Relaxed surfaces of Hf7ZrO16 (P-1)

Miller indices refer to the conventional cell with roughly a = 8.5 Å, b = 8.5 Å, c = 9.6 Å, alpha = 110.8°, beta = 107.8°, gamma = 104.9°. A slab's termination, or an adsorbate's site, needn't be the most stable one. Unless it was free, the lattice is the bulk crystal's, which may come from another functional.

A (12-4) slab (70 Hf, 160 O and 10 Zr atoms), relaxed in r2SCAN:
240
Lattice="14.8348 0 0 -1.6521 16.1691 0 0 0 27.9867" pbc="T T F"
O 0.679 9.536 7.52
O 8.085 9.544 7.531
O 3.271 9.732 8.449
O 5.635 6.757 8.504
O 13.053 6.756 8.508
O 10.664 9.734 8.465
O 1.946 7.026 8.572
O 9.362 7.021 8.572
O 4.947 3.81 8.708
O 12.364 3.795 8.716
Hf 0.028 8.086 8.72
Hf 7.454 8.089 8.714
O 5.684 9.193 8.828
O 13.09 9.199 8.779
Zr 1.447 10.872 8.759
Hf 8.864 10.863 8.792
Hf 4.94 11.032 8.817
Hf 12.338 11.037 8.814
O -0.595 11.818 8.868
O 6.851 11.799 8.881
O 3.232 12.194 8.996
O 10.623 12.189 8.995
Hf 3.988 7.904 9.057
Hf 11.401 7.906 9.053
O 2.422 1.097 9.718
O 9.847 1.111 9.704
O 6.23 1.331 9.751
O 13.632 1.345 9.762
O 2.431 3.547 9.769
O 9.866 3.548 9.806
O 0.043 4.132 9.782
O 7.466 4.129 9.764
O 0.175 14.398 9.781
O 7.594 14.375 9.783
Zr 4.224 2.423 9.894
Hf 11.64 2.425 9.92
Hf 5.699 5.189 9.906
Hf 13.109 5.181 9.9
Hf 1.726 5.429 9.897
Hf 9.145 5.424 9.901
O 0.865 9.392 10.05
O 8.301 9.388 10.059
Hf 0.783 2.232 10.235
Hf 8.207 2.235 10.24
O 11.11 6.122 10.246
O 3.695 6.119 10.254
O 0.047 6.641 10.337
O 7.461 6.633 10.341
O 4.985 11.318 10.765
O 12.392 11.312 10.761
O 1.36 11.808 10.798
O 8.78 11.801 10.805
Hf -0.553 12.91 10.776
Hf 6.854 12.891 10.802
O 5.038 13.905 10.761
O 12.455 13.9 10.76
O 11.657 8.512 10.944
O 2.65 14.589 10.909
O 10.079 14.581 10.919
O 4.232 8.499 10.954
Hf 4.34 15.858 11.002
Hf 11.76 15.856 11.003
Hf 3.294 12.676 11.118
Hf 10.715 12.67 11.127
Hf 0.89 15.69 11.084
Zr 8.304 15.681 11.066
O 4.958 3.695 11.278
O 12.357 3.688 11.285
O 0.519 0.382 11.41
O 7.929 0.397 11.415
O 4.307 0.871 11.504
O 11.728 0.882 11.501
O 1.804 5.517 11.977
O 9.212 5.503 11.984
Hf 1.079 9.967 12.029
Hf 8.497 9.971 12.037
O 5.6 6.006 12.091
O 13.029 5.989 12.083
O 1.085 2.732 12.155
O 8.506 2.739 12.162
Hf 3.57 6.93 12.243
Zr 10.987 6.929 12.247
O 1.852 8.038 12.251
O 9.263 8.038 12.26
O -0.633 8.704 12.257
O 6.785 8.706 12.263
Hf 5.113 9.858 12.32
Hf 12.534 9.864 12.32
O 0.174 14.089 12.327
O 7.578 14.077 12.333
O 3.038 10.72 12.406
O 10.457 10.716 12.423
Hf 0.102 6.806 12.481
Hf 7.515 6.803 12.48
O -0.577 11.221 12.522
O 6.841 11.225 12.519
O 4.417 15.886 13.086
O 11.834 15.886 13.081
O 2.401 0.265 13.248
O 3.673 13.071 13.17
O 11.091 13.057 13.176
O 9.814 0.264 13.259
Hf 5.322 4.139 13.262
Hf 12.737 4.136 13.26
Hf 0.393 1.15 13.417
Hf 7.813 1.151 13.418
O 6.088 2.236 13.402
O 13.505 2.237 13.398
O 3.6 2.905 13.54
O 11.007 2.905 13.541
O 4.405 8.275 13.521
O 11.837 8.281 13.521
Zr 1.915 4.033 13.582
Hf 9.327 4.031 13.58
Hf 4.353 0.999 13.684
Hf 11.764 1.002 13.68
O -0.143 4.903 13.688
O 7.28 4.893 13.68
O 3.644 5.437 13.775
O 11.057 5.419 13.777
O 1.197 10.076 14.211
O 8.619 10.093 14.21
O 4.984 10.61 14.299
O 12.395 10.619 14.306
Hf 0.488 14.513 14.302
Hf 7.911 14.511 14.307
Zr 2.925 11.48 14.405
Hf 10.348 11.482 14.406
O 1.241 12.608 14.447
O 8.669 12.608 14.445
O 0.435 7.237 14.466
O 7.838 7.231 14.465
O -1.247 13.276 14.584
O 6.17 13.276 14.589
Hf 4.448 14.362 14.57
Hf 11.862 14.361 14.568
Hf -0.481 11.374 14.725
Hf 6.939 11.376 14.727
O 2.44 15.247 14.739
O 9.861 15.248 14.728
O 1.168 2.441 14.817
O 8.585 2.455 14.811
O -1.228 15.795 14.901
O 6.189 15.796 14.906
O 5.418 4.292 15.465
O 12.835 4.287 15.468
Hf 4.738 8.707 15.506
Hf 12.161 8.71 15.507
O 1.803 4.793 15.581
O 9.218 4.797 15.564
O 4.667 1.424 15.66
O 12.098 1.436 15.653
Hf 7.141 5.648 15.666
Hf -0.272 5.655 15.666
O 5.473 6.808 15.729
O 12.891 6.806 15.724
O 2.989 7.474 15.735
O 10.412 7.474 15.727
Hf 1.271 8.583 15.744
Zr 8.689 8.583 15.739
O 3.756 12.781 15.832
O 11.169 12.773 15.824
O -0.759 9.507 15.896
O 6.647 9.523 15.904
Hf 3.762 5.545 15.958
Hf 11.178 5.542 15.95
O 3.037 9.996 16.01
O 10.463 10.01 16.003
O 0.534 14.642 16.483
O 7.947 14.631 16.485
O 4.321 15.13 16.577
O 11.746 15.116 16.572
O -0.117 11.818 16.709
O 7.319 11.824 16.702
Hf 1.547 2.837 16.869
Hf 8.96 2.843 16.859
Hf 2.298 15.991 16.903
Zr 9.72 16.001 16.92
O 0.609 7.013 17.033
O 8.018 7.001 17.043
Hf -1.151 15.823 16.984
Hf 6.263 15.825 16.983
O 2.191 0.924 17.078
O 9.597 0.931 17.068
O 7.221 1.612 17.227
O 14.638 1.608 17.226
Hf 5.394 2.602 17.21
Hf 12.822 2.622 17.185
O 3.481 3.704 17.189
O 10.895 3.712 17.181
O -0.144 4.194 17.222
O 7.284 4.201 17.226
O 4.794 8.872 17.65
O 12.214 8.879 17.646
O 1.146 9.394 17.733
O 8.566 9.391 17.74
Hf 11.469 13.278 17.747
Hf 4.057 13.28 17.752
O 3.976 6.12 17.937
O 11.375 6.125 17.928
Hf 3.115 10.083 18.089
Hf 10.53 10.088 18.085
Hf -0.858 10.324 18.081
Hf 6.567 10.332 18.087
Zr 0.617 13.089 18.093
Hf 8.036 13.088 18.067
O 4.666 1.115 18.206
O 12.082 1.137 18.203
O 4.798 11.38 18.205
O 12.21 11.384 18.222
O 2.41 11.965 18.217
O 9.81 11.964 18.181
O -1.389 14.182 18.236
O 6.043 14.168 18.224
O 2.418 14.416 18.269
O 9.829 14.402 18.282
Hf 0.853 7.608 18.929
Hf 8.275 7.606 18.933
O 1.609 3.318 18.99
O 9.053 3.324 18.991
O 5.435 3.695 19.118
O 12.825 3.714 19.105
Hf -0.099 4.48 19.17
Hf 7.337 4.475 19.173
Zr 3.393 4.641 19.227
Hf 10.811 4.65 19.195
O 6.585 6.314 19.208
O 13.992 6.319 19.159
Hf 4.813 7.427 19.267
Hf 12.221 7.423 19.273
O -0.106 11.703 19.278
O 7.312 11.717 19.27
O 2.895 8.487 19.415
O 10.314 8.491 19.415
O 1.569 5.78 19.538
O 9.011 5.779 19.521
O -0.794 8.756 19.483
O 6.623 8.756 19.479
O 4.162 5.976 20.467
O 11.591 5.969 20.456

A (11-4) slab (70 Hf, 160 O and 10 Zr atoms), relaxed in r2SCAN with the first 96 atoms held:
240
Lattice="13.4719 0 0 -0.277 17.4772 0 0 0 27.9991" pbc="T T F"
O 4.602 13.017 11.731
O 11.348 13.027 11.733
Hf 1.605 8.429 11.787
Hf 8.34 8.416 11.784
Hf 6.607 5.453 11.892
Hf 13.338 5.452 11.892
O 3.55 7.573 12.046
O 10.285 7.559 12.047
O 0.108 9.914 12.104
O 6.842 9.913 12.104
O 1.795 12.312 12.243
O 8.525 12.313 12.248
O 1.147 16.208 12.217
O 7.892 16.213 12.219
O 3.126 1.145 12.349
O 9.862 1.135 12.366
O 6.415 3.489 12.414
O 13.149 3.488 12.421
Zr 3.358 5.599 12.565
Hf 10.097 5.595 12.57
Hf 1.621 2.625 12.681
Hf 8.357 2.627 12.678
O 5.096 15.501 12.731
O 11.824 15.51 12.733
O 1.364 6.596 12.91
O 8.108 6.587 12.908
Hf 5.116 1.995 12.96
Hf 11.851 1.993 12.963
Zr 3.102 16.498 13.076
Hf 9.835 16.502 13.07
O 0.322 1.131 13.227
O 7.06 1.132 13.22
O 3.61 3.475 13.291
O 10.347 3.484 13.274
O 5.313 5.889 13.424
O 12.039 5.884 13.421
O 4.665 9.785 13.398
O 11.407 9.784 13.392
O 6.352 12.183 13.537
O 13.09 12.184 13.536
O 2.909 14.524 13.595
O 9.646 14.538 13.594
Hf -0.147 16.644 13.749
Hf 6.594 16.645 13.749
O 1.857 9.08 13.91
O 8.584 9.07 13.908
Hf 4.854 13.668 13.854
Hf 11.592 13.681 13.857
O 4.89 0.169 14.092
O 11.616 0.159 14.089
Hf 1.605 13.035 14.142
Hf 8.342 13.048 14.145
Hf -0.128 10.073 14.25
Hf 6.603 10.072 14.25
O 3.55 12.179 14.405
O 10.287 12.192 14.404
O 0.106 14.533 14.463
O 6.845 14.534 14.462
O 1.434 3.355 14.578
O 8.161 3.35 14.575
O 1.79 16.933 14.607
O 8.532 16.931 14.601
O 3.127 5.755 14.725
O 9.863 5.764 14.708
O 6.414 8.107 14.779
O 13.151 8.108 14.773
Hf 3.362 10.215 14.929
Zr 10.095 10.219 14.923
Hf 1.622 7.246 15.036
Hf 8.358 7.244 15.039
O 12.109 2.644 15.09
O 5.366 2.653 15.091
Hf 5.116 6.613 15.321
Hf 11.853 6.615 15.318
O 1.372 11.206 15.266
O 8.101 11.215 15.268
Hf 3.377 3.644 15.429
Zr 10.116 3.64 15.435
O 0.325 5.752 15.579
O 7.059 5.751 15.585
O 3.612 8.104 15.633
O 10.347 8.094 15.65
O 5.304 10.504 15.78
O 12.049 10.509 15.782
O 4.672 14.403 15.751
O 11.401 14.405 15.756
O 6.355 16.803 15.895
O 13.088 16.802 15.895
O 3.188 1.68 15.952
O 9.923 1.667 15.953
Hf 0.136 3.787 16.107
Hf 6.867 3.786 16.108
Hf 5.134 0.823 16.215
Hf 11.868 0.81 16.212
O 1.849 13.69 16.266
O 8.594 13.7 16.268
O 1.249 7.472 7.628
O 8.01 7.47 7.631
O 5.095 6.034 8.044
O 11.813 6.041 8.049
Zr 3.037 7.114 8.507
Hf 9.772 7.102 8.525
O 4.759 0.546 8.692
O 11.507 0.554 8.683
O 2.823 5.114 8.678
O 9.556 5.124 8.691
O 6.496 2.942 8.778
O 13.234 2.944 8.783
Hf 6.525 7.203 8.99
Hf 13.248 7.206 8.995
Hf 4.889 4.329 9.129
Hf 11.621 4.336 9.134
O 11.4 8.249 9.268
O 4.686 8.256 9.261
O 1.516 17.269 9.275
O 8.242 17.251 9.263
O 3.453 2.847 9.379
O 10.189 2.858 9.363
Hf 6.507 0.777 9.55
Hf 13.259 0.783 9.557
Hf 1.543 3.742 9.552
Hf 8.277 3.742 9.555
O 0.099 5.287 9.762
O 6.838 5.283 9.763
O 1.244 11.617 9.844
O 7.97 11.611 9.847
O 9.718 14.066 9.949
O 1.825 7.432 10.029
O 8.567 7.416 10.033
O 2.978 14.047 9.966
O 6.092 16.232 9.989
O 12.831 16.235 9.979
Hf 3.386 0.885 10.087
Zr 10.125 0.88 10.066
Hf 1.362 15.497 10.346
Hf 8.099 15.495 10.349
O 5.008 10.943 10.413
O 11.755 10.933 10.411
O 1.38 1.969 10.593
O 8.11 1.972 10.592
O 6.719 13.949 10.616
O -0.015 13.953 10.609
Hf 3.001 11.899 10.701
Zr 9.736 11.894 10.685
Hf 4.778 14.837 10.737
Hf 11.515 14.838 10.736
O 4.639 5.057 10.979
O 11.369 5.06 10.987
O 3.344 16.366 10.961
O 10.078 16.359 10.976
O 5.326 1.254 11.075
O 12.075 1.252 11.078
O 6.347 7.555 11.132
O 13.079 7.556 11.133
O 2.876 9.878 11.198
O 9.61 9.861 11.193
Hf -0.124 11.961 11.244
Hf 6.605 11.964 11.257
Hf 4.835 9.116 11.387
Hf 11.567 9.105 11.384
O 1.842 4.446 11.498
O 8.589 4.454 11.502
Hf 1.866 0.221 16.517
Hf 8.598 0.209 16.516
O 4.878 4.794 16.474
O 11.625 4.804 16.476
Hf -0.129 14.69 16.617
Hf 6.611 14.693 16.618
O 0.413 1.764 16.711
O 7.147 1.765 16.713
O 1.38 8.026 16.9
O 8.129 8.027 16.901
O 3.534 16.823 16.859
O 10.269 16.807 16.858
O 2.123 4.164 16.995
O 8.853 4.17 17.001
O 3.114 10.336 17.018
O 9.848 10.33 17.032
Hf 1.669 11.811 17.261
Hf 8.406 11.816 17.258
O 6.473 12.749 17.302
O 13.208 12.746 17.306
O 5.372 7.261 17.404
O 12.103 7.266 17.401
Zr 3.397 14.726 17.383
Hf 10.135 14.724 17.381
Hf 5.101 11.186 17.646
Hf 11.836 11.184 17.648
O 1.364 15.788 17.69
O 8.107 15.782 17.685
O 4.753 2.117 17.866
O 11.496 2.129 17.862
Zr 3.349 8.334 17.915
Hf 10.086 8.332 17.893
O 3.495 12.612 17.992
O 10.239 12.625 17.975
O 0.371 10.496 18.076
O 7.111 10.498 18.065
O 6.655 4.01 18.2
O 13.395 4.009 18.201
O 5.356 15.016 18.179
O 12.082 15.01 18.172
O 6.122 0.119 18.455
O 12.846 0.12 18.453
Hf 5.177 5.47 18.454
Hf 11.913 5.475 18.456
O 3.236 6.362 18.471
O 9.972 6.376 18.458
Hf 0.215 8.401 18.46
Hf 6.967 8.406 18.466
O 8.717 0.846 18.618
O 1.984 0.852 18.613
O 4.964 9.446 18.726
O 11.688 9.43 18.714
Hf 0.085 2.026 18.904
Hf 6.818 2.029 18.911
Hf 1.872 4.864 18.861
Hf 8.604 4.878 18.865
O 0.23 6.312 19.228
O 6.969 6.311 19.232
O 1.98 8.658 19.312
O 8.727 8.666 19.302
O 9.961 15.173 19.433
Hf 3.722 2.138 19.535
Zr 10.459 2.14 19.544
O 3.887 4.248 19.466
O 10.621 4.271 19.477
O 3.23 15.187 19.45
Hf 8.519 16.545 19.611
Hf 1.782 16.553 19.609
Hf 5.09 16.35 19.689
Hf 11.822 16.34 19.684
O 1.728 3.054 19.81
O 8.452 3.069 19.813
O 3.735 0.103 20.322
O 10.472 0.075 20.336
O 5.541 2.139 20.378
O 12.287 2.134 20.382
O 0.117 16.156 20.603
O 6.854 16.155 20.609

A (011) slab (42 Hf, 96 O and 6 Zr atoms), relaxed in r2SCAN with the first 52 atoms held:
144
Lattice="8.5008 0 0 0.7662 14.8084 0 0 0 27.6673" pbc="T T F"
O 8.216 1.786 11.345
O 8.607 9.192 11.34
O 8.059 6.737 11.911
O 8.437 14.15 11.918
O 4.895 5.107 12.012
O 5.276 12.503 12.017
Hf 6.528 1.107 12.295
Zr 6.906 8.517 12.292
O 4.318 1.507 12.371
O 4.689 8.924 12.378
Hf 6.983 5.101 12.482
Hf 7.366 12.509 12.489
O 0.417 4.197 12.651
O 0.799 11.602 12.652
O 1.633 0.398 12.815
O 2.015 7.803 12.816
Hf 3.95 6.899 12.985
Hf 4.333 14.299 12.978
O 6.244 3.076 13.089
O 6.615 10.493 13.096
Zr 4.028 3.483 13.175
Hf 4.406 10.893 13.172
O 6.039 6.893 13.455
O 3.262 12.658 13.549
O 6.423 14.305 13.45
O 2.875 5.263 13.556
O 2.327 2.808 14.127
O 2.718 10.214 14.122
O 7.676 1.162 14.22
O 8.059 8.566 14.235
Hf 1.188 4.578 14.503
Hf 1.572 11.981 14.503
O 7.481 4.985 14.586
O 7.864 12.392 14.587
Hf 1.256 1.161 14.685
Hf 1.647 8.57 14.685
O 3.191 0.258 14.846
O 3.584 7.669 14.852
O 4.804 3.87 15.032
O 5.177 11.267 15.026
Hf 6.738 2.967 15.193
Hf 7.114 10.366 15.193
O 0.896 6.544 15.291
O 1.279 13.951 15.292
Hf 7.189 6.955 15.375
Hf 7.573 14.358 15.375
O 0.702 10.37 15.643
O 0.319 2.966 15.658
O 5.668 1.319 15.751
O 6.043 8.722 15.756
O 5.498 6.278 16.329
O 5.886 13.673 16.322
O 1.319 7.385 7.024
O 1.697 14.769 7.009
O 7.409 5.58 7.657
O 7.786 12.993 7.652
O 6.921 1.921 7.949
O 7.306 9.3 7.932
Zr 0.397 1.492 8.078
Hf 0.768 8.889 8.111
O 2.815 5.023 8.161
Hf 0.95 5.722 8.158
O 3.201 12.438 8.166
Hf 1.33 13.116 8.16
O 4.233 0.804 8.382
O 4.61 8.204 8.379
O 0.343 3.601 8.615
Hf 6.368 7.383 8.583
O 0.735 10.991 8.603
Hf 6.756 14.791 8.595
Hf 6.64 3.984 8.776
Zr 7.012 11.384 8.762
O 5.454 5.671 9.172
O 8.55 7.367 9.225
O 5.833 13.088 9.188
O 8.937 14.763 9.215
O 4.832 3.276 9.516
O 5.197 10.681 9.515
O 1.697 1.596 9.745
O 2.081 9.001 9.74
Hf 3.681 5.039 9.934
Hf 4.061 12.446 9.942
Hf 3.837 1.597 10.159
O 1.436 5.465 10.233
Hf 4.213 8.994 10.158
O 1.816 12.866 10.236
O 5.759 0.714 10.443
O 6.132 8.111 10.434
O 7.342 4.275 10.602
O 7.728 11.682 10.601
Hf 0.808 3.441 10.785
Hf 1.194 10.85 10.789
O 3.431 6.999 10.864
O 3.812 14.403 10.864
Hf 0.871 0.006 11.02
Hf 1.258 7.405 11.024
O 2.87 3.423 11.153
O 3.253 10.83 11.173
O 2.342 4.64 16.505
O 2.727 12.053 16.501
Zr 3.953 0.663 16.642
Hf 4.342 8.06 16.646
O 1.771 1.068 16.805
O 2.169 8.456 16.799
Hf 4.405 4.625 16.893
Hf 4.789 12.026 16.887
O 6.371 3.789 17.078
O 6.754 11.192 17.075
O 7.962 7.351 17.226
O 8.343 14.761 17.225
O 3.78 2.611 17.451
Hf 1.379 6.467 17.505
O 4.17 10 17.45
Hf 1.759 13.874 17.511
Hf 1.531 3.026 17.741
Zr 1.921 10.425 17.755
O 3.52 6.466 17.932
O 3.899 13.865 17.939
O 0.387 4.788 18.159
O 0.76 12.203 18.163
O 5.554 8.097 18.449
O 5.169 0.698 18.458
O 8.259 2.393 18.497
O 8.631 9.798 18.501
Hf 7.077 4.083 18.901
Hf 7.455 11.491 18.9
Hf 7.345 0.68 19.079
O 4.87 4.479 19.068
Hf 7.73 8.077 19.079
O 5.254 11.881 19.064
O 0.988 7.267 19.282
O 1.367 14.672 19.286
Hf 4.264 2.342 19.525
O 2.396 3.033 19.515
Hf 4.66 9.742 19.522
O 2.789 10.445 19.529
Hf 4.835 6.573 19.559
Hf 5.215 13.979 19.561
O 6.8 6.145 19.722
O 7.179 13.55 19.722
O 6.306 2.489 20.016
O 6.687 9.892 20.02
O 4.287 8.078 20.649
O 3.899 0.675 20.653

A (010) slab (28 Hf, 64 O and 4 Zr atoms), relaxed in r2SCAN with the first 40 atoms held:
96
Lattice="8.5008 0 0 2.939 9.0238 0 0 0 28.1004" pbc="T T F"
O 8.695 4.315 11.284
O 5.911 8.822 11.287
Hf 3.8 3.437 11.392
Hf 9.518 7.949 11.394
Hf 1.038 0.669 11.588
Hf 6.758 5.183 11.579
O 2.109 2.38 11.893
O 7.829 6.892 11.891
O 5.435 0.281 12.586
O 2.654 4.792 12.588
Hf 6.506 1.992 12.891
Hf 3.725 6.502 12.9
Hf 9.467 3.736 13.085
Hf 6.684 8.248 13.087
O 4.572 2.862 13.192
O 10.289 7.369 13.195
O 8.596 1.766 13.305
O 7.257 4.047 13.347
O 5.814 6.285 13.295
O 4.475 8.566 13.362
O 3.452 0.557 14.738
O 9.183 5.065 14.74
O 2.114 2.842 14.791
O 7.834 7.363 14.793
O 6.13 1.748 14.895
O 3.356 6.257 14.905
Hf 1.245 0.872 15.01
Zr 6.967 5.378 15.013
Hf 4.195 2.614 15.196
Hf 9.922 7.128 15.2
O 5.266 4.324 15.515
O 10.998 8.835 15.501
O 8.607 2.232 16.203
O 5.814 6.745 16.216
Hf 9.677 3.942 16.521
Hf 6.889 8.452 16.517
Zr 6.906 1.178 16.704
Hf 4.127 5.684 16.707
O 2.015 0.298 16.812
O 7.743 4.808 16.823
O 2.761 1.234 7.56
O 1.518 3.429 7.616
O 8.461 5.737 7.558
O 7.232 7.938 7.619
O 5.436 2.515 7.723
O 2.642 7.029 7.706
O 7.358 0.532 7.93
Zr 0.699 1.54 7.909
O 4.604 5.051 7.891
Hf 6.414 6.057 7.929
Hf 3.589 3.182 8.063
Hf 9.286 7.693 8.068
O 8.047 2.797 9.034
O 5.279 7.309 9.038
Hf 3.366 0.056 9.191
Hf 9.08 4.56 9.183
Zr 3.477 6.347 9.347
Hf 6.269 1.822 9.359
O 1.347 0.775 9.573
O 2.712 4.366 9.648
O 7.063 5.288 9.573
O 8.424 8.884 9.659
O 4.006 2.086 9.769
O 9.714 6.601 9.765
O 5.983 3.087 11.083
O 3.199 7.607 11.097
O 7.464 0.877 11.165
O 4.683 5.381 11.175
O 3.244 3.732 16.937
O 8.965 8.235 16.936
O 4.716 1.522 17.014
O 10.448 6.031 17.016
O 6.705 2.527 18.345
O 3.924 7.033 18.332
O 5.216 4.746 18.449
O 7.999 0.229 18.463
O 9.363 3.821 18.526
O 6.584 8.337 18.523
Hf 4.443 2.784 18.747
Hf 10.163 7.295 18.745
Hf 1.627 0.043 18.917
Hf 7.348 4.554 18.925
O 2.664 1.809 19.064
O 8.384 6.32 19.066
Hf 7.127 1.426 20.042
Hf 4.346 5.94 20.034
Hf 1.516 3.058 20.171
O 3.332 4.068 20.18
Hf 7.235 7.572 20.167
O 9.049 8.579 20.185
O 5.278 2.093 20.385
O 2.5 6.606 20.382
O 0.7 1.185 20.48
O 7.97 3.38 20.547
O 6.417 5.696 20.478
O 5.186 7.891 20.539

A (10-1) slab (28 Hf, 64 O and 4 Zr atoms), relaxed in r2SCAN:
96
Lattice="8.5022 0 0 2.947 9.0279 0 0 0 28.0925" pbc="T T F"
O 5.082 0.596 7.575
O 3.844 2.793 7.637
O 2.325 5.131 7.582
O 9.592 7.32 7.643
O 7.787 1.904 7.715
O 5.01 6.427 7.725
O 6.958 4.457 7.916
O 4.163 8.955 7.927
Hf 3.041 0.913 7.967
Hf 8.778 5.442 7.966
Zr 5.937 2.572 8.06
Hf 3.155 7.08 8.091
O 1.903 2.165 9.077
O 7.639 6.684 9.077
Hf 2.936 3.945 9.188
Hf 8.66 8.467 9.188
Hf 5.844 5.72 9.346
Hf 8.615 1.199 9.351
O 3.684 0.127 9.602
O 9.411 4.64 9.597
O 5.072 3.77 9.658
O 10.797 8.275 9.668
O 6.376 1.468 9.779
O 3.593 5.986 9.785
O 8.351 2.451 11.096
O 5.583 6.96 11.102
O 1.323 0.22 11.186
O 7.046 4.74 11.193
O 2.571 3.719 11.272
O 8.296 8.236 11.276
Hf 6.167 2.807 11.434
Hf 3.391 7.316 11.435
Hf 3.397 0.001 11.635
Hf 9.119 4.516 11.633
O 4.428 1.756 11.827
O 10.153 6.265 11.834
O 5.03 4.128 12.621
O 10.752 8.629 12.624
Zr 8.874 1.322 12.87
Hf 6.098 5.839 12.868
Hf 3.315 3.082 13.045
Hf 9.033 7.59 13.048
O 6.918 2.182 13.195
O 4.159 6.693 13.188
O 2.473 1.114 13.317
O 8.183 5.625 13.315
O 1.122 3.399 13.358
O 6.841 7.901 13.361
O 3.036 4.401 14.735
O 8.765 8.928 14.731
O 4.477 2.175 14.778
O 10.186 6.687 14.776
O 8.501 1.108 14.904
O 5.741 5.619 14.897
Hf 3.626 0.211 15.045
Hf 9.344 4.719 15.047
Hf 6.561 1.961 15.224
Zr 3.786 6.478 15.222
O 7.63 3.673 15.471
O 4.854 8.199 15.468
O 2.507 1.536 16.258
O 8.231 6.045 16.265
Hf 3.54 3.285 16.46
Hf 9.262 7.8 16.458
Hf 0.767 0.484 16.657
Hf 6.492 4.994 16.658
O 1.586 4.082 16.821
O 7.311 8.592 16.817
O 5.614 3.061 16.899
O 2.834 7.581 16.907
O 7.077 0.841 16.991
O 4.309 5.349 16.997
O 9.066 1.814 18.308
O 6.284 6.333 18.313
O 7.588 4.031 18.435
O 4.809 8.553 18.425
O 3.248 3.161 18.495
O 8.976 7.674 18.491
Hf 6.815 2.081 18.746
Hf 4.045 6.602 18.741
Hf 9.724 3.856 18.905
Hf 6.946 8.361 18.904
O 5.02 1.116 19.015
O 2.254 5.636 19.015
Hf 1.002 0.721 20.002
Zr 6.722 5.228 20.033
Hf 3.881 2.359 20.127
Hf 9.619 6.887 20.125
O 5.701 3.344 20.177
O 2.942 7.874 20.165
O 3.067 0.481 20.45
O 7.65 1.373 20.367
O 4.872 5.897 20.377
O 1.833 2.67 20.51
O 8.815 5.008 20.455
O 7.577 7.205 20.518
